Relaxed surfaces of InNbO4 (P2/c)

Miller indices refer to the conventional cell with roughly a = 4.8 Å, b = 5.8 Å, c = 5.1 Å, beta = 91.1°. A slab's termination, or an adsorbate's site, needn't be the most stable one. Unless it was free, the lattice is the bulk crystal's, which may come from another functional.

A (001) slab (6 In, 6 Nb and 24 O atoms), relaxed in r2SCAN+rVV10 with the first 16 atoms held:
36
Lattice="4.849 0 0 0 5.7752 0 0 0 29.5705" pbc="T T F"
O 3.646 0.676 11.713
O 3.432 3.474 11.903
O 1.327 2.301 12.529
O 1.113 5.099 12.719
In 4.781 1.052 13.5
Nb 2.357 3.923 13.5
O 3.601 5.099 14.282
O 3.386 2.301 14.472
O 1.282 3.474 15.098
O 1.068 0.676 15.288
Nb 2.312 1.853 16.07
In 4.736 4.723 16.07
O 3.556 0.676 16.852
O 3.341 3.474 17.042
O 1.237 2.301 17.668
O 1.022 5.099 17.858
O 1.323 2.47 7.509
O 1.391 5.265 7.565
In 0.123 0.987 8.365
Nb 2.196 3.874 8.386
O 3.811 5.006 8.947
O 3.467 2.247 9.282
O 1.392 3.59 10.058
O 1.158 0.719 10.207
Nb 2.441 1.876 10.93
In 4.739 4.778 10.902
Nb 2.227 3.899 18.64
In 4.778 0.997 18.668
O 3.51 5.056 19.364
O 3.277 2.185 19.512
O 1.201 3.528 20.289
O 0.858 0.769 20.624
Nb 2.472 1.901 21.184
In 4.546 4.788 21.205
O 3.278 0.51 22.006
O 3.345 3.306 22.062
